Relaxed crystal structures

MgMnO2 (C2/c), relaxed in r2SCAN+U:
{"group": "C2/c", "cell": {"a": 10.625, "b": 6.146, "c": 5.29, "beta": 109.73}, "sites": [["Mn", "8f", 0.124, 0.1242, 0.9946], ["Mg", "8f", 0.1251, 0.6229, 0.0017], ["O", "8f", 0.2473, 0.3749, 0.2598], ["O", "4e", 0, 0.1404, 0.25], ["O", "4e", 0, 0.6137, 0.25]]}

CaMnO2 (C2/c), relaxed in r2SCAN+U:
{"group": "C2/c", "cell": {"a": 11.333, "b": 6.538, "c": 5.641, "beta": 109.37}, "sites": [["Mn", "8f", 0.1229, 0.123, -0.0115], ["Ca", "8f", 0.1265, 0.6289, 0.999], ["O", "8f", 0.2524, 0.3748, 0.2392], ["O", "4e", 0, 0.1115, 0.25], ["O", "4e", 0, 0.6349, 0.25]]}

Mn2SiO4 (P-42m), relaxed in r2SCAN:
{"group": "P-42m", "cell": {"a": 4.709, "c": 4.116}, "sites": [["Mn", "2e", 0.5, 0, 0], ["Si", "1b", 0.5, 0.5, 0.5], ["O", "4n", 0.2966, 0.2966, 0.2763]]}

BeMnO2 (Pna21), relaxed in r2SCAN:
{"group": "Pna2_1", "cell": {"a": 5.047, "b": 6.157, "c": 4.845}, "sites": [["Mn", "4a", 0.0836, 0.6242, 0.989], ["Be", "4a", 0.0681, 0.1251, -0.0066], ["O", "4a", 0.0456, 0.089, 0.3307], ["O", "4a", 0.1139, 0.6599, 0.409]]}
